Relaxed structures: amorphous Al57Mg33La10 oxide

A learned potential made each cell by melting and quenching, and DFT then relaxed it at 0 K.

A cell of the glass, with its volume free (Al24La4Mg14O56), relaxed in r2SCAN+rVV10:
98
Lattice="10.4456 0 0 0 10.4456 0 0 0 10.4456" pbc="T T T"
O 3.96 5.775 0.016
Al 5.607 4.959 0.13
Mg 8.944 10.186 0.096
O 5.06 8.582 0.243
O 1.193 5.277 0.413
Al 3.632 7.527 0.391
Al 1.387 9.471 0.364
Al 3.127 1.474 0.534
O 7.857 8.749 0.729
O 4.886 1.386 0.945
Al 2.56 4.321 0.88
Al 8.281 1.986 1.253
O 2.588 10.408 1.312
O 9.212 3.452 1.386
O 8.875 6.568 1.493
O 2.161 2.599 1.614
O 5.412 4.264 1.741
O 9.453 0.761 1.804
Mg 5.452 9.697 1.792
O 0.831 8.817 1.919
Mg 0.288 2.28 1.99
O 3.187 7.643 2.13
Al 5.326 2.586 2.225
La 0.69 6.517 2.376
Al 7.944 7.969 2.371
O 7.004 2.083 2.453
O 2.663 4.787 2.604
Al 2.597 9.291 2.767
La 7.854 4.785 2.94
O 6.969 9.448 2.99
O 6.625 6.899 3.129
Mg 10.253 9.868 3.294
O 4.037 2.237 3.433
O 4.255 9.794 3.381
Al 2.439 3.201 3.489
Mg 7.588 0.624 3.74
La 4.485 5.836 3.701
O 9.196 8.177 3.732
O 0.82 2.537 3.834
O 9.65 5.503 4.073
O 1.649 9.906 4.152
Al 4.376 0.752 4.376
O 5.961 4.145 4.441
O 9.308 0.619 4.575
Mg 6.614 8.336 4.598
O 6.046 1.169 4.899
O 1.144 7.135 4.868
O 8.39 3.073 4.98
Al 9.833 7.04 4.972
O 2.868 4.019 5.068
Al 10.141 2.234 5.204
Al 6.68 2.827 5.314
O 3.884 7.075 5.607
O 3.402 0.873 5.839
Al 1.821 10.412 5.828
O 7.453 9.462 5.971
O 6.538 7.139 6.146
O 0.152 3.681 6.243
Mg 8.95 4.645 6.164
Al 2.248 7.352 6.188
Mg 3.92 2.784 6.276
Al 9.158 10.396 6.258
O 0.46 0.941 6.367
Al 1.707 4.394 6.367
O 8.997 6.543 6.412
Mg 6.456 0.492 6.87
O 5.826 2.73 6.891
Al 5.051 6.855 6.931
O 9.652 8.865 6.926
O 2.05 8.984 6.947
Al 8.007 7.951 6.96
O 8.247 1.148 7.142
O 2.002 5.926 7.267
O 2.577 3.349 7.53
O 5.05 5.254 7.674
O 8.092 4.043 7.904
Al 6.333 4.061 7.992
O 4.546 8.023 8.124
Mg 0.321 8.395 8.429
Mg 3.279 9.58 8.443
Mg 8.985 2.202 8.456
O 5.502 0.039 8.56
Mg 3.302 4.976 8.624
O 7.354 8.17 8.651
Al 1.889 2.417 8.843
Al 5.787 8.813 9.083
O 0.237 2.753 9.22
O 2.661 0.885 9.309
O 9.651 7.05 9.342
O 5.846 3.518 9.581
Mg 5.935 1.578 9.694
O 0.144 9.88 9.702
La 9.632 4.858 9.81
O 2.362 8.324 9.865
O 3.06 3.317 9.96
O 7.891 1.426 10.092
O 7.016 5.897 10.229
Al 8.099 7.322 10.155

A cell of the glass, with its volume free (Al24La4Mg14O56), relaxed in r2SCAN+rVV10:
98
Lattice="10.5078 0 0 0 10.5078 0 0 0 10.5078" pbc="T T T"
O 8.797 0.448 0.078
O 2.91 5.475 0.172
Al 7.009 6.652 0.226
Al 2.797 9.357 0.377
O 2.962 2.461 0.514
O 5.305 3.867 0.596
Mg 4.686 1.365 0.704
Al 3.564 4.052 0.936
Mg 10.452 10.455 1.078
O 4.031 8.233 1.17
O 7.529 5.252 1.276
O 6.279 0.012 1.47
Mg 1.237 5.411 1.46
O 7.201 7.787 1.544
Al 9.264 2.909 1.599
O 10.46 1.691 1.867
O 2.119 9.902 1.94
Al 6.493 4.066 1.964
Mg 1.674 2.447 2.11
Mg 5.632 8.713 2.193
O 7.563 2.647 2.258
O 2.734 4.277 2.505
O 10.074 4.188 2.586
La 9.001 6.684 2.654
O 1.116 6.943 2.68
O 10.085 9.238 2.723
Al 6.641 1.188 2.756
O 4.955 1.758 2.762
Al 1.286 8.688 2.971
Mg 3.388 0.239 3.3
O 5.645 4.53 3.412
O 2.444 1.812 3.733
O 4.094 6.992 3.705
Mg 4.142 3.223 3.86
O 7.567 0.375 4.008
O 4.912 9.635 3.977
Al 8.923 9.692 4.013
Mg 2.314 5.719 4.195
O 8.127 8.152 4.247
Al 10.111 4.015 4.361
O 2.217 9.254 4.4
Al 5.128 5.836 4.506
Al 3.799 8.427 4.643
O 9.309 5.509 4.797
O 1.251 3.972 4.979
Al 2.086 2.423 5.3
O 3.889 5.015 5.412
Mg 6.006 10.473 5.445
O 9.357 2.95 5.536
O 6.449 6.343 5.509
O 9.698 10.226 5.453
O 1.522 6.805 5.628
Mg 8.492 1.284 5.81
O 3.753 2.653 5.824
Al 7.535 7.683 5.804
O 6.583 2.085 5.899
Mg 1.051 10.064 5.9
O 4.073 8.072 6.302
O 1.313 1.408 6.435
Mg 10.405 6.107 6.368
La 7.672 4.435 6.511
O 7.1 9.233 6.598
Al 5.096 2.098 6.79
O 8.63 6.946 6.936
Al 2.522 7.387 6.922
O 4.755 0.427 7.08
Al 3.526 4.474 7.096
Mg 0.254 3.032 7.202
O 1.904 9.1 7.375
O 2.087 3.719 7.818
O 9.752 4.643 7.805
O 8.431 1.083 7.866
O 3.177 6.045 7.883
O 4.901 3.433 8.011
Al 8.153 9.857 7.96
O 0.56 6.984 8.325
La 4.872 8.992 8.328
Al 9.326 7.304 8.48
O 9.631 9.029 8.476
La 2.376 1.409 8.714
O 7.35 4.332 8.836
Al 1.016 8.69 8.83
O 0.29 1.982 8.89
Mg 1.563 5.325 9.013
O 6.957 9.495 9.225
Al 9.206 1.669 9.383
Al 6.039 3.393 9.451
Al 9.106 4.715 9.566
O 2.699 8.017 9.609
O 8.493 6.521 9.755
O 6.218 1.707 9.914
O 5.488 6.766 9.869
O 1.158 9.897 10.108
O 3.881 10.495 10.055
Al 7.082 0.224 10.441
O 8.898 3.114 10.393
O 0.158 5.101 10.424
Al 3.855 6.947 10.467

A cell of the glass, with its volume free (Al25La5Mg14O59), relaxed in r2SCAN+rVV10:
103
Lattice="10.5855 0 0 0 10.5855 0 0 0 10.5855" pbc="T T T"
O 0.968 6.634 0.119
O 1.437 3.234 0.184
O 4.403 4.015 0.154
O 6.483 1.479 0.251
Al 3.123 2.876 0.533
Mg 7.507 3.244 0.455
O 6.896 7.958 0.533
O 7.036 5.229 0.788
Al 0.85 9.546 0.835
La 7.777 10.129 1.049
O 1.029 0.63 1.128
Mg 10.438 2.206 1.155
O 9.33 3.975 1.199
O 4.822 10.274 1.192
Al 5.357 4.685 1.531
Al 5.405 1.651 1.69
O 4.789 6.451 1.792
Al 0.901 6.796 1.868
O 3.709 2.166 2.076
O 6.335 3.191 2.068
Al 8.492 5.332 2.138
Al 6.192 7.449 2.086
O 0.956 8.482 2.208
O 8.911 1.402 2.28
O 1.997 5.699 2.597
O 9.976 6.265 2.564
Mg 2.007 0.876 2.815
O 9.018 9.492 2.813
O 7.4 6.528 2.895
Al 4.769 9.886 2.915
O 1.542 2.742 3.103
Al 3.61 6.105 3.069
O 4.403 4.503 3.181
O 5.801 0.766 3.259
Mg 7.799 2.672 3.332
O 5.863 8.647 3.262
O 3.174 10.013 3.518
Al 3.184 3.265 3.587
Al 9.586 0.388 3.684
Mg 9.811 8 3.781
O 8.37 4.547 3.882
La 0.317 4.293 4.052
O 0.733 0.099 4.16
O 3.453 7.202 4.409
O 9.535 2.277 4.636
Al 7.522 6.023 4.601
Al 1.913 9.339 4.58
O 4.013 2.285 4.836
Al 5.54 1.443 4.886
O 6.599 2.804 4.97
O 2.597 4.34 5.041
O 0.817 7.99 5.1
O 5.881 5.974 5.185
O 8.536 7.32 5.193
Mg 5.099 4.174 5.344
O 8.99 10.549 5.357
Al 4.657 7.121 5.682
Mg 8.244 3.341 5.75
Mg 2.109 6.365 5.763
Al 9.996 1.286 6.159
O 5.613 0.395 6.278
Mg 2.834 2.684 6.333
O 0.395 5.412 6.304
O 2.562 9.531 6.252
La 7.526 9.239 6.474
O 0.793 2.47 6.559
O 8.001 5.035 6.642
O 5.197 8.519 6.576
Mg 9.382 6.459 6.718
Mg 0.703 8.917 6.942
O 3.733 6.343 6.953
Al 4.088 10.097 6.969
O 8.709 2.091 7.163
Al 0.826 4.1 7.348
O 5.326 3.921 7.44
O 3.467 1.195 7.481
O 10.557 0.116 7.605
O 9.329 8.149 7.736
Al 6.79 4.803 7.9
O 2.409 3.816 8.022
Mg 4.869 7.644 8.386
O 1.118 7.7 8.429
La 5.716 1.617 8.545
Mg 3.862 5.028 8.523
Al 9.004 2.836 8.677
O 10.298 3.991 8.685
O 6.443 6.345 8.695
O 7.654 10.344 8.681
O 4.507 9.688 8.777
La 1.576 1.584 8.868
Al 9.359 10.539 8.915
O 7.469 3.581 9.082
Al 10.11 7.696 9.278
O 3.716 6.701 9.592
O 9.545 1.547 9.804
Al 2.237 7.476 9.753
O 9.094 6.412 9.914
O 3.554 1.374 10.15
Al 7.366 6.537 10.187
O 10.042 9.325 10.192
Al 3.827 10.181 10.338
Mg 0.058 4.82 10.437
O 2.348 9.168 10.452

A cell of the glass, with its volume free (Al24La4Mg14O56), relaxed in r2SCAN+rVV10:
98
Lattice="10.2863 0 0 0 10.2863 0 0 0 10.2863" pbc="T T T"
O 7.132 2.979 0.132
Al 3.511 5.377 0.074
O 4.205 7.043 0.1
O 9 9.475 0.073
Al 7.929 1.36 0.163
Al 5.483 8.239 0.439
O 9.635 1.838 0.488
Mg 0.375 10.152 0.742
O 4.677 1.903 0.843
O 5.223 4.758 0.808
O 1.348 7.979 0.822
O 9.368 6.654 0.917
Al 3.023 1.502 1.059
Al 8.242 8.105 1.093
O 1.806 2.756 1.294
O 7.122 0.73 1.555
O 2.487 5.529 1.553
O 6.701 7.186 1.647
O 4.692 8.88 1.923
Mg 3.233 7.406 2.09
Al 10.156 2.282 2.16
Al 5.847 5.685 2.19
Mg 5.311 0.48 2.32
Mg 6.916 2.785 2.268
Al 1.957 4.133 2.414
Mg 9.139 5.269 2.386
Mg 0.334 7.668 2.441
O 0.514 0.665 2.605
O 8.942 8.779 2.58
O 0.213 3.976 2.651
O 7.28 4.769 2.731
O 3.275 0.871 2.767
Mg 8.185 0.228 3.1
O 8.694 2.183 3.239
O 4.675 6.325 3.292
Al 1.878 0.046 3.484
O 5.429 2.323 3.53
O 1.792 8.589 3.491
O 9.687 6.493 3.725
Mg 5.527 8.187 3.711
O 2.909 3.614 3.762
O 6.33 10.001 3.957
Al 3.596 2.058 4.162
Mg 8.946 8.25 4.484
O 2.025 6.119 4.599
Mg 3.778 5.146 4.694
Mg 7.582 5.423 4.699
O 3.941 8.467 4.93
O 2.099 0.98 4.967
O 7.255 7.391 5.04
Al 0.32 5.893 5.139
Al 2.242 7.813 5.092
O 8.688 10.2 5.099
Al 5.828 2.824 5.168
O 5.945 4.55 5.344
Al 6.963 0.154 5.514
O 9.254 4.625 5.453
La 9.631 2.083 5.565
O 0.326 7.815 5.671
O 4.28 2.277 5.792
O 7.11 1.911 5.974
Al 4.423 8.579 6.596
Al 2.196 0.759 6.74
O 3.596 4.988 6.773
Al 7.215 7.489 6.8
O 5.966 9.739 6.791
O 0.751 5.403 6.867
O 2.735 7.638 6.94
Mg 5.486 5.37 7.059
O 0.687 10.243 7.119
O 5.51 7.292 7.223
Al 10.239 8.674 7.17
Al 9.368 4.878 7.337
O 1.936 2.338 7.429
O 7.897 5.949 7.391
Al 2.309 5.963 7.44
O 8.434 8.674 7.381
O 3.586 10.1 7.371
Mg 3.748 3.136 7.528
O 9.075 3.122 7.677
Mg 7.127 2.545 7.97
Al 5.213 0.298 8.228
O 5.171 1.997 8.429
O 6.027 4.254 8.498
O 0.374 7.888 8.64
O 7.451 0.703 8.838
Al 7.984 9.323 8.952
O 9.812 5.154 9.197
O 2.101 5.978 9.226
La 0.926 3.106 9.289
La 2.678 8.704 9.293
O 3.485 3.792 9.485
O 4.973 9.473 9.528
La 7.449 5.425 9.772
O 7.108 8.016 9.777
Al 5.206 3.148 9.944
Al 0.451 6.658 9.889
O 2.078 0.491 10.265

A cell of the glass, with its volume free (Al24La4Mg14O56), relaxed in r2SCAN+rVV10:
98
Lattice="10.5783 0 0 0 10.5783 0 0 0 10.5783" pbc="T T T"
Mg 5.428 2.532 0.067
O 4.308 4.235 0.312
O 3.593 1.553 0.526
O 2.603 9.066 0.69
O 10.058 9.441 0.696
Mg 4.36 10.304 0.709
Al 4.329 5.882 0.815
O 9.03 6.591 0.812
O 6.167 0.815 0.927
O 6.004 6.449 0.861
Mg 7.37 5.014 1.081
Mg 10.351 0.865 1.156
O 1.627 3.077 1.531
Al 9.03 8.29 1.504
O 7.528 9.179 1.691
O 9.084 4.143 1.868
Al 2.652 1.638 1.999
Al 7.154 0.279 2.248
O 8.699 1.154 2.175
O 3.542 6.679 2.186
O 1.302 0.56 2.294
Al 2.877 8.391 2.251
Al 9.356 5.816 2.558
O 4.336 9.285 2.692
Al 8.862 2.757 2.883
Al 0.954 3.856 2.945
O 0.456 5.532 2.921
La 6.081 7.616 2.961
O 7.547 5.704 3.08
O 9.384 7.636 3.095
O 1.581 8.151 3.393
O 3.57 1.519 3.51
Mg 2.205 6.139 3.591
O 7.277 2.933 3.698
O 10.375 2.796 3.823
O 6.495 0.185 3.867
O 2.369 4.133 3.982
Al -0.001 8.28 4.235
Al 7.092 4.596 4.411
La 1.183 0.946 4.657
Mg 4.034 3.089 4.698
O 5.36 4.7 4.738
Al 6.916 1.598 4.81
O 10.051 9.82 4.898
La 4.365 10.256 4.963
O 5.279 7.363 5.065
O 8.42 4.615 5.508
O 2.831 6.346 5.462
O 0.278 7.231 5.623
O 8.301 1.328 5.736
O 2.315 9.397 5.828
O 5.664 2.074 5.942
Mg 1.952 4.321 5.871
Al 4.482 5.752 5.917
O 2.675 2.207 5.954
Al 1.913 7.67 6.152
Al 9.36 0.07 6.308
Mg 9.306 3.018 6.335
Mg 9.493 5.971 6.418
O 7.878 7.467 6.451
Al 6.154 7.657 6.562
O 10.577 1.295 6.765
O 3.651 4.337 6.846
O 0.272 4.338 6.867
O 5.552 9.271 6.882
O 5.351 6.336 7.459
Al 3.394 2.382 7.562
Al 6.385 2.409 7.613
O 3.721 0.572 7.757
O 9.046 9.746 7.754
Mg 2.36 9.752 7.798
O 8.008 3.081 7.934
O 2.27 7.771 7.867
Al 8.604 8.065 7.925
Al 5.177 10.31 8.229
O 9.685 6.746 8.293
O 6.501 0.849 8.383
O 4.909 2.943 8.538
Al 0.842 4.118 8.493
Mg 0.407 1.191 8.641
Mg 4.379 4.93 8.634
O 1.848 2.623 8.685
O 2.114 5.079 9.177
O 1.142 10.137 9.199
Al 2.317 6.808 9.291
O 7.544 8.15 9.304
Al 8.652 3.187 9.601
O 10.025 4.432 9.608
Mg 5.737 7.592 9.703
O 5.141 9.443 9.723
Al 10.009 6.231 9.915
O 3.961 6.695 9.864
La 7.82 10.391 9.889
O 9.592 1.68 9.968
O 0.89 7.249 10.269
Mg 2.657 3.268 10.465
O 7.193 3.501 10.499
Al 1.039 9.044 10.512

A cell of the glass, with its volume free (Al24La4Mg14O56), relaxed in r2SCAN+rVV10:
98
Lattice="10.5248 0 0 0 10.5248 0 0 0 10.5248" pbc="T T T"
O 1.576 8.296 0.038
Al 4.796 1.208 0.099
O 1.535 5.552 0.116
O 6.355 0.286 0.151
Mg 3.058 3.862 0.179
O 9.582 0.471 0.59
O 0.63 2.83 0.631
O 4.618 2.792 0.726
O 6.734 5.742 0.733
O 3.727 0.037 0.795
Mg 7.818 1.43 0.8
O 8.34 3.281 0.834
O 4.121 7.442 0.908
O 9.388 8.069 1.099
Mg 5.141 9.333 1.106
Al 9.852 3.261 1.742
Al 9.842 9.637 1.717
Al 1.327 5.328 1.918
O 2.695 4.19 2.092
La 5.805 3.793 2.308
O 10.205 4.905 2.304
La 7.549 7.527 2.28
Mg 2.518 10.408 2.285
O 6.746 1.685 2.425
Al 3.648 7.107 2.608
O 0.738 9.677 2.707
O 1.963 6.705 2.775
O 5.923 9.528 2.936
O 8.589 9.903 2.929
O 5.026 6.233 3.247
Al 7.136 0.27 3.286
O 2.054 1.481 3.325
O 9.513 2.577 3.328
O 3.445 8.743 3.306
Al 2.643 3.114 3.483
Mg 8.964 4.444 3.917
O 8.315 6.385 4.05
Mg 1.38 8.226 3.967
O 4.3 2.923 4.133
Al 4.849 9.108 4.337
La 0.08 0.847 4.411
O 7.081 3.902 4.488
O 1.647 4.013 4.578
O 7.391 0.728 4.977
O 4.232 0.052 5.233
O 6.098 8.233 5.217
O 0.5 6.935 5.306
Al 7.182 2.435 5.424
La 5.749 5.88 5.384
O 1.356 9.665 5.398
Al 4.25 1.841 5.516
Al 0.901 5.198 5.497
Al 9.16 6.742 5.541
O 9.73 4.85 5.746
O 3.528 8.007 6.026
Mg 7.227 9.6 6.076
Al 2.908 9.694 6.101
O 8.8 8.321 6.305
O 5.745 2.19 6.437
O 2.894 2.233 6.562
O 7.801 6 6.722
O 9.646 0.318 6.842
O 8.331 2.879 6.754
O 4.322 4.694 7.073
O 1.642 5.216 7.084
Mg 1.956 7.184 7.072
Al 8.739 4.578 7.208
Al 2.769 3.867 7.287
Al 9.796 9.224 7.443
Al 8.984 1.591 7.797
Mg 4.609 8.346 7.753
O 6.357 9.22 7.821
O 3.118 9.968 7.811
Mg 7.495 7.517 7.941
O 0.67 8.406 8.083
Al 6.103 2.138 8.182
Mg 2.783 1.36 8.382
O 5.839 6.613 8.544
O 7.496 1.047 8.571
Al 5.132 4.98 8.575
O 3.093 7.591 8.731
O 10.121 2.315 8.837
O 6.448 3.802 8.767
O 9.307 5.008 8.816
O 4.673 1.499 8.901
O 2.355 3.318 8.92
O 8.722 8.905 8.919
Al 2.028 9.221 9.091
Mg 0.515 4.091 9.411
Al 7.084 9.774 9.36
O 1.457 0.355 9.506
Mg 10.267 7.883 9.942
O 4.194 5.415 10.017
Mg 7.82 4.568 10.069
Al 0.261 1.392 10.189
Al 2.708 6.889 10.305
Al 5.537 6.746 10.392
O 6.406 8.336 10.472
